Relaxed structures from a DFT study of SiI4 adsorbed on Si-terminated TiSi(210) (axes b < c < a)

They can include metastable forms and reference structures, such as a clean host or a free molecule. Learned potentials proposed many of the starting structures, and made any amorphous part.

A slab (I4Si33Ti32), relaxed in rev-vdW-DF2 with the first 36 atoms held:
69
Lattice="10.9641 0 0 -4.5495 8.8918 0 0 0 25" pbc="T T F"
Si -0.157 1.901 6
Si 4.657 3.206 6
Si -2.432 6.347 6
Si 2.382 7.652 6
Ti 2.087 3.151 6.142
Ti 6.984 4.295 6.142
Ti -0.188 7.597 6.142
Ti 4.709 8.741 6.142
Ti 1.447 0.019 6.636
Ti 6.344 1.162 6.636
Ti -0.828 4.465 6.636
Ti 4.069 5.608 6.636
Si 3.774 1.107 6.778
Si 8.588 2.413 6.778
Si 1.499 5.553 6.778
Si 6.313 6.859 6.778
Si 8.401 0.67 8.426
Si 2.251 1.975 8.426
Si 6.126 5.116 8.426
Si -0.024 6.421 8.426
Ti -0.319 1.92 8.568
Ti 4.578 3.064 8.568
Ti -2.594 6.366 8.568
Ti 2.303 7.51 8.568
Ti 7.73 3.234 9.062
Ti 1.663 4.377 9.062
Ti 5.455 7.68 9.062
Ti -0.612 8.823 9.062
Si 6.182 1.181 9.204
Si -0.907 4.322 9.204
Si 3.907 5.627 9.204
Si -3.182 8.768 9.204
Si -0.155 0.744 10.852
Si 3.72 3.885 10.852
Si -2.43 5.19 10.852
Si 1.445 8.331 10.852
Ti 8.234 0.691 11.005
Ti 2.174 1.835 11.016
Ti 5.963 5.119 11.031
Ti -0.091 6.27 11.008
Ti 5.329 2.009 11.483
Ti -0.741 3.151 11.493
Ti 3.063 6.464 11.491
Ti -3.012 7.595 11.468
Si 5.379 7.553 11.63
Si -0.751 8.817 11.61
Si 7.635 3.109 11.673
Si 1.516 4.387 11.683
Ti -0.197 0.608 13.346
Ti -2.485 5.051 13.347
Si -1.006 7.115 13.316
Si 1.276 2.667 13.395
Ti 3.549 3.88 13.439
Ti 1.26 8.352 13.409
Si 3.912 8.412 13.357
Si 6.169 3.925 13.506
Ti 2.952 0.787 13.808
Ti 5.644 6.375 13.918
Ti 7.868 1.885 13.973
Ti 0.692 5.269 14.001
Si 5.219 1.865 14.131
Si 3.04 6.373 14.098
Si -3.142 7.638 14.137
Si -0.903 3.179 14.165
I 0.286 7.442 16.133
I 2.392 4.01 16.186
Si 3.245 6.881 16.455
I 8.239 0.949 16.584
I 5.897 6.203 16.703

A slab (I4Si33Ti32), relaxed in rev-vdW-DF2 with the first 36 atoms held:
69
Lattice="10.9641 0 0 -4.5495 8.8918 0 0 0 25" pbc="T T F"
Si -0.157 1.901 6
Si 4.657 3.206 6
Si -2.432 6.347 6
Si 2.382 7.652 6
Ti 2.087 3.151 6.142
Ti 6.984 4.295 6.142
Ti -0.188 7.597 6.142
Ti 4.709 8.741 6.142
Ti 1.447 0.019 6.636
Ti 6.344 1.162 6.636
Ti -0.828 4.465 6.636
Ti 4.069 5.608 6.636
Si 3.774 1.107 6.778
Si 8.588 2.413 6.778
Si 1.499 5.553 6.778
Si 6.313 6.859 6.778
Si 8.401 0.67 8.426
Si 2.251 1.975 8.426
Si 6.126 5.116 8.426
Si -0.024 6.421 8.426
Ti -0.319 1.92 8.568
Ti 4.578 3.064 8.568
Ti -2.594 6.366 8.568
Ti 2.303 7.51 8.568
Ti 7.73 3.234 9.062
Ti 1.663 4.377 9.062
Ti 5.455 7.68 9.062
Ti -0.612 8.823 9.062
Si 6.182 1.181 9.204
Si -0.907 4.322 9.204
Si 3.907 5.627 9.204
Si -3.182 8.768 9.204
Si -0.155 0.744 10.852
Si 3.72 3.885 10.852
Si -2.43 5.19 10.852
Si 1.445 8.331 10.852
Ti 8.24 0.679 11.026
Ti 2.176 1.839 11.01
Ti 5.969 5.132 11.014
Ti -0.115 6.289 11.037
Ti 5.328 2 11.494
Ti -0.73 3.144 11.514
Ti 3.055 6.46 11.502
Ti -3.009 7.583 11.476
Si 1.512 4.394 11.642
Si 5.371 7.565 11.646
Si 7.648 3.108 11.654
Si -0.763 8.816 11.679
Ti -0.204 0.649 13.328
Ti 3.606 3.946 13.335
Si 1.335 2.744 13.399
Si 6.16 3.889 13.41
Ti -2.511 5.086 13.381
Ti 1.342 8.378 13.359
Si -0.928 7.177 13.546
Si 3.936 8.371 13.486
Ti 2.917 0.869 13.93
Ti 0.712 5.289 13.931
Ti 5.642 6.348 13.87
Ti 7.841 1.884 13.952
Si -3.183 7.731 14.05
Si 5.208 1.867 14.152
Si -0.915 3.185 14.156
Si 3.03 6.315 14.169
I 7.327 5.73 16.103
Si -0.335 2.877 16.476
I 2.069 1.397 16.631
I 7.864 1.562 16.655
I 0.696 5.416 16.737

A slab (I4Si33Ti32), relaxed in rev-vdW-DF2 with the first 36 atoms held:
69
Lattice="10.9641 0 0 -4.5495 8.8918 0 0 0 25" pbc="T T F"
Si -0.157 1.901 6
Si 4.657 3.206 6
Si -2.432 6.347 6
Si 2.382 7.652 6
Ti 2.087 3.151 6.142
Ti 6.984 4.295 6.142
Ti -0.188 7.597 6.142
Ti 4.709 8.741 6.142
Ti 1.447 0.019 6.636
Ti 6.344 1.162 6.636
Ti -0.828 4.465 6.636
Ti 4.069 5.608 6.636
Si 3.774 1.107 6.778
Si 8.588 2.413 6.778
Si 1.499 5.553 6.778
Si 6.313 6.859 6.778
Si 8.401 0.67 8.426
Si 2.251 1.975 8.426
Si 6.126 5.116 8.426
Si -0.024 6.421 8.426
Ti -0.319 1.92 8.568
Ti 4.578 3.064 8.568
Ti -2.594 6.366 8.568
Ti 2.303 7.51 8.568
Ti 7.73 3.234 9.062
Ti 1.663 4.377 9.062
Ti 5.455 7.68 9.062
Ti -0.612 8.823 9.062
Si 6.182 1.181 9.204
Si -0.907 4.322 9.204
Si 3.907 5.627 9.204
Si -3.182 8.768 9.204
Si -0.155 0.744 10.852
Si 3.72 3.885 10.852
Si -2.43 5.19 10.852
Si 1.445 8.331 10.852
Ti 8.236 0.691 11.02
Ti 2.178 1.822 11.01
Ti 5.965 5.142 10.986
Ti -0.11 6.28 11.041
Ti 3.043 6.457 11.429
Ti 5.316 2.009 11.485
Ti -0.723 3.133 11.489
Ti -3.011 7.595 11.498
Si 1.522 4.358 11.6
Si 5.364 7.558 11.638
Si 7.664 3.096 11.668
Si -0.771 8.809 11.675
Ti -0.172 0.626 13.35
Si 6.152 3.965 13.296
Ti 3.575 4.02 13.36
Ti -2.485 5.043 13.443
Ti 1.319 8.418 13.417
Si 3.928 8.394 13.407
Si 1.373 2.718 13.45
Si -0.97 7.169 13.545
Ti 0.612 5.227 13.748
Ti 5.511 6.331 13.868
Ti 2.898 0.79 13.975
Ti 7.845 1.925 13.998
Si 2.822 6.373 13.989
Si 5.16 1.978 14.086
Si -0.828 3.102 14.126
Si -3.252 7.556 14.154
I 8.026 3.801 16.223
I 6.904 0.066 16.299
I 4.423 5.298 16.285
Si 5.272 2.31 16.455
I 2.781 0.952 16.729

A slab (I4Si33Ti32), relaxed in rev-vdW-DF2 with the first 36 atoms held:
69
Lattice="10.9641 0 0 -4.5495 8.8918 0 0 0 25" pbc="T T F"
Si -0.157 1.901 6
Si 4.657 3.206 6
Si -2.432 6.347 6
Si 2.382 7.652 6
Ti 2.087 3.151 6.142
Ti 6.984 4.295 6.142
Ti -0.188 7.597 6.142
Ti 4.709 8.741 6.142
Ti 1.447 0.019 6.636
Ti 6.344 1.162 6.636
Ti -0.828 4.465 6.636
Ti 4.069 5.608 6.636
Si 3.774 1.107 6.778
Si 8.588 2.413 6.778
Si 1.499 5.553 6.778
Si 6.313 6.859 6.778
Si 8.401 0.67 8.426
Si 2.251 1.975 8.426
Si 6.126 5.116 8.426
Si -0.024 6.421 8.426
Ti -0.319 1.92 8.568
Ti 4.578 3.064 8.568
Ti -2.594 6.366 8.568
Ti 2.303 7.51 8.568
Ti 7.73 3.234 9.062
Ti 1.663 4.377 9.062
Ti 5.455 7.68 9.062
Ti -0.612 8.823 9.062
Si 6.182 1.181 9.204
Si -0.907 4.322 9.204
Si 3.907 5.627 9.204
Si -3.182 8.768 9.204
Si -0.155 0.744 10.852
Si 3.72 3.885 10.852
Si -2.43 5.19 10.852
Si 1.445 8.331 10.852
Ti 8.239 0.683 11.012
Ti 2.16 1.84 11.024
Ti 5.967 5.12 11.028
Ti -0.104 6.284 11.014
Ti -0.72 3.14 11.433
Ti 5.337 2.014 11.506
Ti 3.048 6.443 11.48
Ti -3.024 7.601 11.496
Si 5.36 7.545 11.637
Si -0.769 8.842 11.64
Si 7.657 3.118 11.658
Si 1.515 4.373 11.666
Ti 1.338 8.38 13.336
Ti -0.24 0.613 13.387
Ti 3.628 3.926 13.357
Ti -2.425 5.089 13.419
Si -0.923 7.226 13.412
Si 3.887 8.309 13.41
Si 1.35 2.721 13.511
Si 6.237 3.91 13.51
Ti 2.98 0.847 13.944
Ti 7.927 1.856 13.877
Ti 0.603 5.272 13.886
Ti 5.549 6.311 13.912
Si -0.904 3.17 13.968
Si 2.886 6.293 14.14
Si -3.19 7.594 14.089
Si 5.313 1.846 14.167
I -0.972 5.414 16.223
I 9.504 1.163 16.256
Si -3.7 8.177 16.321
I 5.348 5.964 16.619
I 2.872 1.25 16.674
